Relaxed structures from a DFT study of the bcc W(110) / 7 atomic planes of Ta-terminated rock-salt TaN(111) / fcc Cu(111) junction

They can include metastable forms and reference structures, such as a clean host or a free molecule. Learned potentials proposed many of the starting structures, and made any amorphous part.

The stack (Cu60N27Ta36W50), relaxed in r2SCAN under constraints:
173
Lattice="5.1662 0 0 -2.5831 13.4222 0 0 0 44" pbc="T T F"
W 3.745 0.671 6.5
W 0.904 2.013 6.5
W 3.229 3.356 6.5
W 0.387 4.698 6.5
W 2.712 6.04 6.5
W -0.129 7.382 6.5
W 2.196 8.724 6.5
W -0.646 10.067 6.5
W 1.679 11.409 6.5
W -1.162 12.751 6.5
W 0 0 8.763
W 2.325 1.342 8.763
W -0.517 2.684 8.763
W 1.808 4.027 8.763
W -1.033 5.369 8.763
W 1.292 6.711 8.763
W -1.55 8.053 8.763
W 0.775 9.396 8.763
W -2.066 10.738 8.763
W 0.258 12.08 8.763
W 3.749 0.667 11.022
W 0.905 2.014 11.023
W 3.228 3.362 11.024
W 0.383 4.706 11.023
W 2.705 6.047 11.032
W -0.135 7.387 11.039
W 2.194 8.726 11.041
W -0.644 10.065 11.039
W 1.684 11.404 11.035
W -1.156 12.746 11.026
W 2.331 1.342 13.259
W -0.516 2.687 13.252
W 1.797 4.029 13.27
W 4.115 5.379 13.283
W 1.273 6.72 13.296
W 3.606 8.055 13.312
W 0.776 9.391 13.313
W -2.053 10.729 13.302
W 0.276 12.069 13.284
W -2.566 13.418 13.274
W 3.806 0.671 15.499
W 3.187 3.363 15.512
W 0.306 4.702 15.52
W -1.071 12.756 15.526
W 0.916 2.021 15.557
W 2.612 6.029 15.554
W -0.204 7.364 15.591
W 2.174 8.717 15.602
W -0.608 10.069 15.586
W 1.763 11.416 15.565
Ta 0.657 0.444 17.914
Ta 3.42 1.983 17.915
Ta 3.645 5.008 17.906
Ta 0.99 6.5 17.948
Ta 3.503 7.958 17.927
Ta 0.793 9.411 17.915
Ta -1.877 10.867 17.909
Ta 0.649 12.365 17.878
Ta 0.937 3.487 17.958
N 2.439 0.51 19.128
N 2.624 3.534 19.211
N 2.647 6.446 19.241
N -0.159 10.869 19.205
N 0.034 2.028 19.348
N 2.53 9.437 19.331
N 2.502 12.408 19.301
N 0.107 4.986 19.405
N 0.068 7.92 19.406
Ta 4.15 0.517 20.612
Ta 1.891 1.975 20.632
Ta 1.507 11.015 20.576
Ta -0.755 12.434 20.594
Ta 4.205 3.465 20.666
Ta 1.918 4.968 20.672
Ta -0.946 6.449 20.685
Ta 1.925 7.941 20.706
Ta -0.885 9.393 20.722
N 0.822 0.51 21.817
N 0.88 3.46 21.847
N 0.885 6.428 21.84
N -1.825 11.013 21.761
N 0.958 9.432 21.997
N 0.989 12.475 22.108
N 3.599 1.995 22.15
N 3.635 4.936 22.181
N 3.633 7.875 22.189
Ta -0.042 10.947 23.235
Ta 2.553 0.494 23.331
Ta 0.28 1.979 23.335
Ta 0.288 4.958 23.332
Ta 2.797 9.526 23.252
Ta -2.342 12.416 23.313
Ta 2.573 3.472 23.362
Ta 2.579 6.421 23.354
Ta 0.29 7.863 23.352
N 4.413 0.491 24.589
N 4.435 3.459 24.607
N -0.729 6.444 24.628
N -0.665 9.403 24.616
N 1.796 10.94 24.565
N 1.959 7.998 24.682
N -0.625 12.423 24.748
N 1.94 1.977 24.794
N 1.986 4.954 24.83
Ta -1.565 10.912 25.932
Ta 1.014 0.469 26.001
Ta 1.038 3.473 26.023
Ta 1.062 6.499 26.003
Ta 3.623 7.987 26.009
Ta 1.02 9.421 26.001
Ta 3.656 1.97 26.051
Ta 3.746 4.927 26.091
Ta 1.107 12.434 26.08
Cu -0.472 9.872 28.146
Cu 4.689 0.747 28.244
Cu 2.241 0.896 28.241
Cu -0.433 3.25 28.232
Cu 2.306 3.359 28.247
Cu -0.32 7.517 28.219
Cu 2.08 7.78 28.157
Cu 2.232 10.118 28.176
Cu -1.696 12.186 28.204
Cu 0.739 5.344 28.261
Cu 3.216 5.709 28.406
Cu 0.71 11.959 28.503
Cu 0.799 8.843 30.183
Cu 3.379 8.783 30.164
Cu -1.772 13.345 30.342
Cu 2.074 2.105 30.384
Cu 4.651 2.079 30.372
Cu 0.806 4.238 30.378
Cu 3.403 4.272 30.36
Cu -0.534 6.484 30.375
Cu 1.985 6.558 30.354
Cu -0.57 11.043 30.371
Cu 2.087 11.107 30.384
Cu 0.797 13.363 30.403
Cu -0.509 8.07 32.32
Cu 2.069 8.075 32.332
Cu 0.782 1.349 32.4
Cu 3.364 1.36 32.415
Cu -0.509 3.585 32.408
Cu 2.08 3.589 32.409
Cu 0.767 5.815 32.396
Cu 3.341 5.823 32.384
Cu -1.812 10.264 32.371
Cu 0.776 10.28 32.357
Cu -0.51 12.524 32.384
Cu 2.081 12.54 32.395
Cu 2.069 0.598 34.409
Cu 4.652 0.598 34.409
Cu 0.778 2.835 34.409
Cu 3.361 2.835 34.409
Cu -0.514 5.072 34.409
Cu 2.069 5.072 34.409
Cu 0.778 7.309 34.409
Cu 3.361 7.309 34.409
Cu -0.514 9.546 34.409
Cu 2.069 9.546 34.409
Cu -1.806 11.783 34.409
Cu 0.778 11.783 34.409
Cu 2.069 2.089 36.442
Cu 4.652 2.089 36.442
Cu 0.778 4.326 36.442
Cu 3.361 4.326 36.442
Cu -0.514 6.563 36.442
Cu 2.069 6.563 36.442
Cu 0.778 8.8 36.442
Cu 3.361 8.8 36.442
Cu -0.514 11.037 36.442
Cu 2.069 11.037 36.442
Cu -1.806 13.274 36.442
Cu 0.778 13.274 36.442

The stack (Cu58N27Ta36W50), relaxed in r2SCAN under constraints:
171
Lattice="5.1662 0 0 -2.5831 13.4222 0 0 0 44" pbc="T T F"
W 3.745 0.671 6.5
W 0.904 2.013 6.5
W 3.229 3.356 6.5
W 0.387 4.698 6.5
W 2.712 6.04 6.5
W -0.129 7.382 6.5
W 2.196 8.724 6.5
W -0.646 10.067 6.5
W 1.679 11.409 6.5
W -1.162 12.751 6.5
W 0 0 8.763
W 2.325 1.342 8.763
W -0.517 2.684 8.763
W 1.808 4.027 8.763
W -1.033 5.369 8.763
W 1.292 6.711 8.763
W -1.55 8.053 8.763
W 0.775 9.396 8.763
W -2.066 10.738 8.763
W 0.258 12.08 8.763
W 3.738 0.676 11.038
W 0.9 2.016 11.04
W 3.229 3.354 11.04
W 0.392 4.693 11.037
W 2.719 6.034 11.031
W -0.123 7.376 11.024
W 2.199 8.722 11.022
W -0.646 10.07 11.023
W 1.675 11.417 11.022
W -1.169 12.759 11.027
W 5.148 0.01 13.289
W 2.309 1.347 13.306
W 4.645 2.681 13.316
W 1.817 4.019 13.306
W -1.017 5.357 13.293
W 1.31 6.701 13.279
W -1.534 8.053 13.268
W 0.78 9.398 13.25
W 3.095 10.739 13.258
W 0.241 12.085 13.281
W 2.812 6.048 15.54
W -0.04 7.384 15.517
W 2.241 8.731 15.512
W 1.612 11.417 15.505
W -1.264 12.745 15.535
W 3.652 0.654 15.58
W 0.85 1.998 15.598
W 3.237 3.352 15.596
W 0.449 4.703 15.579
W -0.66 10.07 15.553
Ta 2.118 1.186 17.933
Ta 4.582 2.633 17.933
Ta 1.909 4.104 17.9
Ta -0.772 5.567 17.897
Ta 1.8 7.078 17.866
Ta -0.734 8.604 17.923
Ta 2.07 10.122 17.925
Ta 2.194 13.126 17.932
Ta -0.413 11.641 17.952
N 0.983 5.612 19.149
N 1.058 8.644 19.128
N 1.109 2.617 19.246
N 3.666 7.126 19.281
N 1.197 11.684 19.318
N -1.365 13.071 19.335
N 3.828 1.165 19.404
N 3.71 4.124 19.363
N -1.354 10.152 19.363
Ta 0.44 4.161 20.643
Ta 2.69 5.681 20.593
Ta 0.412 7.127 20.598
Ta 2.736 8.64 20.615
Ta 0.468 10.066 20.64
Ta 0.468 1.159 20.733
Ta 2.754 2.68 20.653
Ta 2.809 11.521 20.658
Ta 0.256 13.201 20.7
N 4.594 2.691 21.828
N -0.632 5.67 21.798
N -0.604 8.621 21.829
N -0.542 11.564 21.827
N 2.069 13.077 21.984
N 2.156 4.196 22.123
N 2.136 7.161 22.107
N 2.245 1.25 22.184
N 2.18 10.12 22.16
Ta 1.155 2.678 23.33
Ta 3.997 4.163 23.297
Ta 1.104 5.679 23.298
Ta -1.181 7.155 23.32
Ta 1.128 8.679 23.322
Ta 1.122 11.618 23.308
Ta -1.262 13.097 23.266
Ta 4.045 1.231 23.374
Ta -1.175 10.142 23.352
N 2.972 5.667 24.534
N 2.991 2.655 24.625
N 2.979 8.68 24.635
N -2.191 11.584 24.617
N 0.522 4.176 24.737
N 0.531 7.177 24.744
N 0.443 13.207 24.677
N 0.625 1.181 24.762
N 0.602 10.138 24.793
Ta -0.384 5.679 25.926
Ta -0.384 11.639 25.939
Ta 2.203 13.127 25.932
Ta -0.384 2.659 25.952
Ta 2.257 4.188 25.984
Ta 2.261 7.149 26.016
Ta -0.382 8.677 25.963
Ta 2.231 1.198 26.242
Ta 2.252 10.147 26.234
Cu 4.901 1.13 28.139
Cu 3.425 3.139 28.123
Cu 0.925 3.266 28.105
Cu 0.951 5.645 28.086
Cu 3.41 5.585 28.098
Cu -0.295 10.241 28.136
Cu -1.706 12.334 28.107
Cu 0.872 12.484 28.101
Cu 0.963 8.099 28.155
Cu 3.482 8.125 28.174
Cu -0.364 4.343 30.017
Cu 2.23 4.324 30.073
Cu 0.972 11.02 30.133
Cu -0.369 13.242 30.108
Cu 0.974 2.034 30.174
Cu 3.566 1.992 30.196
Cu 0.974 6.618 30.242
Cu 3.551 6.622 30.23
Cu -0.332 8.809 30.198
Cu 2.238 8.825 30.182
Cu -1.622 10.989 30.152
Cu 2.234 13.198 30.176
Cu 0.954 0.581 32.191
Cu 3.53 0.568 32.201
Cu -0.33 2.842 32.176
Cu 2.255 2.83 32.175
Cu 0.951 5.048 32.167
Cu 3.538 5.051 32.167
Cu -0.331 7.308 32.237
Cu 2.255 7.31 32.234
Cu -1.626 9.538 32.209
Cu 0.958 9.548 32.204
Cu -0.333 11.771 32.184
Cu 2.252 11.754 32.198
Cu 2.25 1.338 34.222
Cu 4.833 1.338 34.222
Cu 0.958 3.575 34.222
Cu 3.541 3.575 34.222
Cu -0.334 5.812 34.222
Cu 2.25 5.812 34.222
Cu 0.958 8.049 34.222
Cu 3.541 8.049 34.222
Cu -0.334 10.286 34.222
Cu 2.25 10.286 34.222
Cu -1.625 12.523 34.222
Cu 0.958 12.523 34.222
Cu 0.958 2.084 36.254
Cu 3.541 2.084 36.254
Cu -0.334 4.321 36.254
Cu 2.25 4.321 36.254
Cu 0.958 6.558 36.254
Cu 3.541 6.558 36.254
Cu -0.334 8.795 36.254
Cu 2.25 8.795 36.254
Cu -1.625 11.032 36.254
Cu 0.958 11.032 36.254
Cu -0.334 13.269 36.254
Cu 2.25 13.269 36.254

The stack (Cu61N27Ta36W50), relaxed in r2SCAN under constraints:
174
Lattice="5.1662 0 0 -2.5831 13.4222 0 0 0 44" pbc="T T F"
W 3.745 0.671 6.5
W 0.904 2.013 6.5
W 3.229 3.356 6.5
W 0.387 4.698 6.5
W 2.712 6.04 6.5
W -0.129 7.382 6.5
W 2.196 8.724 6.5
W -0.646 10.067 6.5
W 1.679 11.409 6.5
W -1.162 12.751 6.5
W 0 0 8.763
W 2.325 1.342 8.763
W -0.517 2.684 8.763
W 1.808 4.027 8.763
W -1.033 5.369 8.763
W 1.292 6.711 8.763
W -1.55 8.053 8.763
W 0.775 9.396 8.763
W -2.066 10.738 8.763
W 0.258 12.08 8.763
W 3.75 0.666 11.035
W 0.909 2.007 11.027
W 3.232 3.351 11.021
W 0.389 4.697 11.023
W 2.711 6.045 11.023
W -0.134 7.39 11.022
W 2.188 8.731 11.03
W -0.653 10.071 11.038
W 1.676 11.41 11.04
W -1.162 12.749 11.039
W 2.341 1.33 13.284
W -0.5 2.678 13.275
W 1.814 4.025 13.26
W -1.033 5.37 13.25
W 1.28 6.713 13.267
W 3.599 8.061 13.281
W 0.756 9.404 13.293
W 3.088 10.74 13.31
W 0.259 12.076 13.314
W -2.572 13.412 13.302
W 0.993 2.019 15.529
W 3.29 3.356 15.501
W 2.672 6.047 15.512
W -0.208 7.386 15.517
W 2.098 8.714 15.546
W 3.824 0.678 15.569
W 0.401 4.705 15.553
W -0.722 10.048 15.586
W 1.654 11.401 15.601
W -1.131 12.753 15.586
Ta 0.174 0.119 17.903
Ta 2.688 1.615 17.883
Ta 0.105 3.119 17.911
Ta 2.867 4.656 17.913
Ta 3.116 7.68 17.899
Ta 0.465 9.173 17.94
Ta 2.979 10.637 17.922
Ta 0.267 12.085 17.917
Ta 0.403 6.155 17.958
N 1.891 3.186 19.12
N 1.892 0.112 19.215
N 2.085 6.229 19.229
N 2.134 9.111 19.217
N 4.55 1.655 19.294
N -0.518 4.71 19.343
N 2.003 12.111 19.339
N -0.427 7.666 19.404
N -0.465 10.588 19.397
Ta 3.558 0.277 20.581
Ta 1.297 1.694 20.589
Ta 3.605 3.186 20.602
Ta 1.343 4.653 20.617
Ta 3.665 6.156 20.659
Ta 1.364 7.687 20.695
Ta -1.475 9.122 20.693
Ta 1.386 10.576 20.67
Ta -1.411 12.065 20.731
N 0.23 0.262 21.759
N 0.281 3.189 21.806
N 0.338 6.135 21.83
N 0.327 9.159 21.932
N 0.47 12.098 21.944
N 2.991 1.727 22.11
N 3.052 4.664 22.131
N 3.087 7.586 22.179
N 2.997 10.55 22.178
Ta 2.008 0.14 23.228
Ta -0.323 1.681 23.29
Ta 1.987 3.19 23.33
Ta -0.283 4.659 23.335
Ta -0.263 7.596 23.335
Ta 2.032 9.02 23.338
Ta -0.391 10.692 23.329
Ta 2.252 12.222 23.275
Ta 2.016 6.11 23.371
N 3.808 0.173 24.565
N 3.866 3.161 24.591
N 3.864 6.13 24.639
N -1.283 9.103 24.574
N 1.326 10.656 24.605
N 1.329 1.639 24.686
N -1.255 12.116 24.724
N 1.404 4.627 24.834
N 1.406 7.598 24.828
Ta 3.015 10.599 25.939
Ta 0.378 0.165 25.969
Ta 3.043 1.661 25.967
Ta 0.499 3.107 26.038
Ta 0.461 6.131 26.012
Ta 0.449 9.14 25.969
Ta 3.152 4.622 26.102
Ta 3.136 7.64 26.091
Ta 0.464 12.062 26.069
Cu 3.785 0.331 28.086
Cu 1.381 1.014 28.199
Cu 4.393 2.43 28.226
Cu 2.229 3.32 28.217
Cu 1.758 5.948 28.22
Cu -1.174 6.218 28.221
Cu -1.04 9.914 28.174
Cu 1.435 10.187 28.188
Cu 2.787 12.101 28.207
Cu 0.138 4.429 28.267
Cu 0.314 7.941 28.287
Cu 2.648 8.173 28.529
Cu -0.131 12.02 28.578
Cu 2.776 1.734 30.239
Cu 0.178 1.761 30.346
Cu 3.945 4.009 30.268
Cu 0.201 6.217 30.317
Cu 2.799 10.662 30.311
Cu 1.405 4.011 30.391
Cu 2.774 6.274 30.418
Cu -1.067 8.448 30.411
Cu 0.194 10.623 30.446
Cu 1.446 12.878 30.369
Cu -1.208 13 30.431
Cu 1.424 8.49 30.509
Cu 0.138 0.284 32.421
Cu 2.75 0.277 32.391
Cu 1.467 2.485 32.384
Cu 4.028 2.508 32.364
Cu 0.134 4.727 32.39
Cu 2.738 4.725 32.397
Cu 1.45 6.948 32.43
Cu -1.11 6.962 32.421
Cu 2.77 9.216 32.423
Cu 1.479 11.441 32.41
Cu -1.126 11.458 32.404
Cu 0.157 9.207 32.472
Cu 1.455 1.014 34.437
Cu 4.038 1.014 34.437
Cu 0.163 3.251 34.437
Cu 2.746 3.251 34.437
Cu 1.455 5.488 34.437
Cu 4.038 5.488 34.437
Cu 0.163 7.725 34.437
Cu 2.746 7.725 34.437
Cu -1.128 9.962 34.437
Cu 1.455 9.962 34.437
Cu 0.163 12.199 34.437
Cu 2.746 12.199 34.437
Cu 0.163 1.759 36.47
Cu 2.746 1.759 36.47
Cu 1.455 3.996 36.47
Cu 4.038 3.996 36.47
Cu 0.163 6.233 36.47
Cu 2.746 6.233 36.47
Cu -1.128 8.47 36.47
Cu 1.455 8.47 36.47
Cu 0.163 10.707 36.47
Cu 2.746 10.707 36.47
Cu -1.128 12.944 36.47
Cu 1.455 12.944 36.47

One of the parted halves (W50), relaxed in r2SCAN with the first 20 atoms held:
50
Lattice="5.1662 0 0 -2.5831 13.4222 0 0 0 44" pbc="T T F"
W 3.745 0.671 6.5
W 0.904 2.013 6.5
W 3.229 3.356 6.5
W 0.387 4.698 6.5
W 2.712 6.04 6.5
W -0.129 7.382 6.5
W 2.196 8.724 6.5
W -0.646 10.067 6.5
W 1.679 11.409 6.5
W -1.162 12.751 6.5
W 0 0 8.763
W 2.325 1.342 8.763
W -0.517 2.684 8.763
W 1.808 4.027 8.763
W -1.033 5.369 8.763
W 1.292 6.711 8.763
W -1.55 8.053 8.763
W 0.775 9.396 8.763
W -2.066 10.738 8.763
W 0.258 12.08 8.763
W 3.745 0.671 11.026
W 0.904 2.013 11.027
W 3.229 3.356 11.027
W 0.387 4.697 11.027
W 2.712 6.04 11.026
W -0.129 7.382 11.026
W 2.196 8.724 11.026
W -0.646 10.066 11.026
W 1.679 11.409 11.026
W -1.163 12.751 11.026
W 0 0 13.291
W 2.325 1.342 13.291
W -0.517 2.684 13.292
W 1.808 4.026 13.292
W -1.033 5.369 13.291
W 1.291 6.711 13.291
W -1.55 8.053 13.291
W 0.775 9.395 13.291
W -2.067 10.737 13.291
W 0.258 12.08 13.291
W 3.745 0.67 15.484
W 0.903 2.014 15.484
W 3.229 3.354 15.484
W 0.387 4.698 15.484
W 2.712 6.039 15.484
W -0.13 7.383 15.484
W 2.195 8.723 15.484
W -0.646 10.067 15.483
W 1.679 11.408 15.484
W -1.163 12.751 15.484

One of the parted halves (Cu60N27Ta36), relaxed in r2SCAN with the first 24 atoms held:
123
Lattice="5.1662 0 0 -2.5831 13.4222 0 0 0 44" pbc="T T F"
Cu 1.512 0.197 34.398
Cu 4.095 0.197 34.398
Cu 0.22 2.434 34.398
Cu 2.803 2.434 34.398
Cu 1.512 4.671 34.398
Cu 4.095 4.671 34.398
Cu 0.22 6.908 34.398
Cu 2.803 6.908 34.398
Cu -1.071 9.145 34.398
Cu 1.512 9.145 34.398
Cu 0.22 11.382 34.398
Cu 2.803 11.382 34.398
Cu 0.22 0.942 36.43
Cu 2.803 0.942 36.43
Cu 1.512 3.179 36.43
Cu 4.095 3.179 36.43
Cu 0.22 5.416 36.43
Cu 2.803 5.416 36.43
Cu -1.071 7.654 36.43
Cu 1.512 7.654 36.43
Cu 0.22 9.891 36.43
Cu 2.803 9.891 36.43
Cu -1.071 12.128 36.43
Cu 1.512 12.128 36.43
Ta 0.025 9.144 17.942
Ta -0.028 0.207 17.967
Ta 2.598 1.7 17.981
Ta -0.031 3.19 18.001
Ta 2.559 4.661 17.973
Ta -0.011 6.156 17.981
Ta 2.55 7.643 17.963
Ta 2.556 10.639 17.975
Ta 0.029 12.14 17.965
N 0.874 1.7 19.228
N -1.706 9.138 19.197
N -1.7 12.131 19.192
N 0.851 4.705 19.332
N 3.47 6.137 19.263
N 3.365 0.192 19.387
N 3.326 3.185 19.407
N 0.772 7.675 19.369
N 0.761 10.623 19.378
Ta 1.488 0.193 20.634
Ta 4.351 1.702 20.633
Ta 1.802 6.251 20.598
Ta -1.104 10.633 20.643
Ta 1.777 12.094 20.62
Ta 1.475 3.184 20.727
Ta -0.862 4.615 20.71
Ta -1.082 7.682 20.656
Ta 1.781 9.146 20.666
N 2.517 1.651 21.808
N -0.01 6.227 21.809
N -0.056 12.118 21.806
N -0.046 9.169 21.85
N 2.465 4.677 21.967
N 4.937 0.172 22.108
N -0.288 3.098 22.169
N 2.359 7.671 22.159
N 2.355 10.648 22.153
Ta 3.115 0.187 23.305
Ta 0.795 1.663 23.323
Ta 0.626 4.701 23.255
Ta 3.413 6.164 23.263
Ta 0.528 7.638 23.334
Ta 3.387 9.137 23.328
Ta 0.522 10.668 23.337
Ta -1.761 12.123 23.321
Ta 3.067 3.09 23.361
N 4.111 1.67 24.616
N 4.05 4.634 24.615
N 1.555 6.15 24.581
N 1.527 9.143 24.565
N 1.544 12.136 24.608
N 1.451 0.191 24.758
N 1.439 3.188 24.754
N -1.123 7.645 24.776
N -1.128 10.631 24.796
Ta 4.936 0.199 26.048
Ta -0.281 3.212 26.006
Ta 2.389 4.674 26.039
Ta -0.237 6.111 26.012
Ta 2.295 7.665 25.996
Ta -0.169 9.133 26.037
Ta 2.29 10.589 26.014
Ta -0.224 12.155 26.032
Ta 2.343 1.663 26.051
Cu 1.499 0.189 28.206
Cu 4.086 4.67 28.207
Cu 1.509 9.123 28.215
Cu 3.895 0.175 28.344
Cu 0.332 2.279 28.29
Cu 2.907 2.584 28.329
Cu 1.318 4.644 28.317
Cu 2.901 6.756 28.286
Cu 0.3 7.049 28.302
Cu -1.261 9.134 28.3
Cu 0.329 11.214 28.316
Cu 2.903 11.529 28.289
Cu 0.199 0.882 30.331
Cu 2.755 0.979 30.349
Cu 4.162 3.188 30.34
Cu 2.784 5.356 30.325
Cu 0.179 5.453 30.337
Cu -1.075 7.645 30.34
Cu 1.567 7.652 30.33
Cu 0.199 9.82 30.335
Cu 2.762 9.921 30.333
Cu -1.01 12.131 30.332
Cu 1.522 12.11 30.349
Cu 1.515 3.169 30.35
Cu 1.495 1.683 32.38
Cu 4.095 1.683 32.364
Cu 0.228 3.933 32.377
Cu 2.811 3.91 32.373
Cu -1.086 6.157 32.373
Cu 1.512 6.157 32.362
Cu 0.227 8.38 32.374
Cu 2.807 8.403 32.372
Cu -1.072 10.63 32.36
Cu 1.497 10.627 32.374
Cu -2.354 12.858 32.374
Cu 0.228 12.877 32.374

One of the parted halves (N27Ta36W50), relaxed in r2SCAN with the first 20 atoms held:
113
Lattice="5.1662 0 0 -2.5831 13.4222 0 0 0 44" pbc="T T F"
W 3.745 0.671 6.5
W 0.904 2.013 6.5
W 3.229 3.356 6.5
W 0.387 4.698 6.5
W 2.712 6.04 6.5
W -0.129 7.382 6.5
W 2.196 8.724 6.5
W -0.646 10.067 6.5
W 1.679 11.409 6.5
W -1.162 12.751 6.5
W 0 0 8.763
W 2.325 1.342 8.763
W -0.517 2.684 8.763
W 1.808 4.027 8.763
W -1.033 5.369 8.763
W 1.292 6.711 8.763
W -1.55 8.053 8.763
W 0.775 9.396 8.763
W -2.066 10.738 8.763
W 0.258 12.08 8.763
W 3.747 0.672 11.04
W 0.91 2.01 11.039
W 3.238 3.351 11.036
W 0.395 4.69 11.025
W 2.717 6.033 11.022
W -0.129 7.379 11.023
W 2.193 8.728 11.022
W -0.651 10.073 11.024
W 1.674 11.415 11.031
W -1.165 12.755 11.037
W 5.161 0.007 13.308
W 2.333 1.345 13.315
W -0.499 2.679 13.303
W 1.829 4.018 13.287
W -1.015 5.365 13.279
W 1.297 6.71 13.255
W 3.613 8.052 13.251
W 0.76 9.397 13.268
W 3.083 10.749 13.281
W 0.245 12.092 13.294
W 0.491 4.702 15.529
W 2.777 6.032 15.505
W 2.15 8.719 15.508
W -0.735 10.065 15.516
W 1.583 11.4 15.546
W 3.747 0.676 15.596
W 0.969 2.031 15.596
W 3.33 3.372 15.574
W -0.119 7.38 15.553
W -1.215 12.748 15.582
Ta 2.416 1.407 17.938
Ta -0.283 2.853 17.936
Ta 2.232 4.335 17.924
Ta -0.319 5.827 17.946
Ta 2.373 7.351 17.925
Ta 0.008 8.874 17.917
Ta 2.628 10.394 17.868
Ta 0.021 11.902 17.902
Ta 2.502 13.362 17.9
N 3.382 8.828 19.122
N 0.727 1.426 19.248
N -1.731 11.866 19.16
N 0.624 4.399 19.334
N 3.236 5.778 19.304
N 0.625 7.308 19.346
N 0.765 10.345 19.288
N 3.179 2.889 19.408
N 0.716 13.346 19.369
Ta -1.197 7.4 20.629
Ta 1.691 8.814 20.619
Ta -1.15 10.339 20.599
Ta 1.739 11.783 20.598
Ta 4.25 1.383 20.66
Ta 1.361 2.893 20.724
Ta 4.168 4.281 20.727
Ta 1.636 5.949 20.656
Ta -1.169 13.317 20.658
N 2.412 1.367 21.832
N -0.164 5.935 21.813
N -0.125 8.853 21.829
N -0.105 11.794 21.79
N 2.345 4.361 22.014
N 2.299 10.31 22.111
N 2.265 13.266 22.127
N -0.365 2.769 22.199
N 2.283 7.366 22.161
Ta 0.496 4.392 23.238
Ta 0.707 1.311 23.343
Ta 3.319 5.833 23.268
Ta 0.45 7.337 23.334
Ta 3.327 8.815 23.321
Ta 0.455 10.34 23.327
Ta -1.833 11.79 23.317
Ta 0.428 13.283 23.297
Ta 2.99 2.772 23.387
N 4.012 1.332 24.609
N 3.952 4.312 24.646
N 1.459 5.83 24.561
N 1.448 8.823 24.576
N 1.464 11.807 24.58
N 1.313 2.88 24.709
N -1.246 7.316 24.747
N -1.249 10.298 24.763
N -1.247 13.279 24.781
Ta 2.237 1.362 26.009
Ta -0.369 2.848 25.992
Ta 2.231 4.348 25.99
Ta -0.347 5.822 25.973
Ta 2.188 7.312 25.986
Ta -0.355 8.807 25.999
Ta 2.175 10.291 26.007
Ta -0.354 11.789 25.994
Ta 2.175 13.281 26.031

One of the parted halves (Cu60), relaxed in r2SCAN with the first 24 atoms held:
60
Lattice="5.1662 0 0 -2.5831 13.4222 0 0 0 44" pbc="T T F"
Cu 1.512 0.197 34.398
Cu 4.095 0.197 34.398
Cu 0.22 2.434 34.398
Cu 2.803 2.434 34.398
Cu 1.512 4.671 34.398
Cu 4.095 4.671 34.398
Cu 0.22 6.908 34.398
Cu 2.803 6.908 34.398
Cu -1.071 9.145 34.398
Cu 1.512 9.145 34.398
Cu 0.22 11.382 34.398
Cu 2.803 11.382 34.398
Cu 0.22 0.942 36.43
Cu 2.803 0.942 36.43
Cu 1.512 3.179 36.43
Cu 4.095 3.179 36.43
Cu 0.22 5.416 36.43
Cu 2.803 5.416 36.43
Cu -1.071 7.654 36.43
Cu 1.512 7.654 36.43
Cu 0.22 9.891 36.43
Cu 2.803 9.891 36.43
Cu -1.071 12.128 36.43
Cu 1.512 12.128 36.43
Cu 1.514 0.204 28.33
Cu 4.095 0.204 28.328
Cu 0.222 2.441 28.331
Cu 2.804 2.441 28.33
Cu 1.514 4.677 28.331
Cu 4.097 4.678 28.332
Cu 0.224 6.914 28.329
Cu 2.803 6.914 28.329
Cu -1.07 9.154 28.327
Cu 1.511 9.154 28.328
Cu 0.223 11.39 28.328
Cu 2.804 11.39 28.33
Cu 0.22 0.942 30.338
Cu 2.803 0.943 30.337
Cu 1.514 3.18 30.338
Cu 4.095 3.18 30.338
Cu 0.223 5.416 30.338
Cu 2.805 5.419 30.339
Cu -1.067 7.655 30.335
Cu 1.514 7.655 30.337
Cu 0.223 9.893 30.336
Cu 2.805 9.891 30.337
Cu -1.07 12.127 30.338
Cu 1.512 12.13 30.338
Cu 1.511 1.689 32.368
Cu 4.093 1.688 32.368
Cu 0.22 3.925 32.369
Cu 2.804 3.926 32.369
Cu -1.07 6.163 32.369
Cu 1.512 6.162 32.37
Cu 0.222 8.401 32.368
Cu 2.805 8.398 32.367
Cu -1.071 10.635 32.369
Cu 1.512 10.637 32.368
Cu -2.364 12.874 32.368
Cu 0.219 12.874 32.369
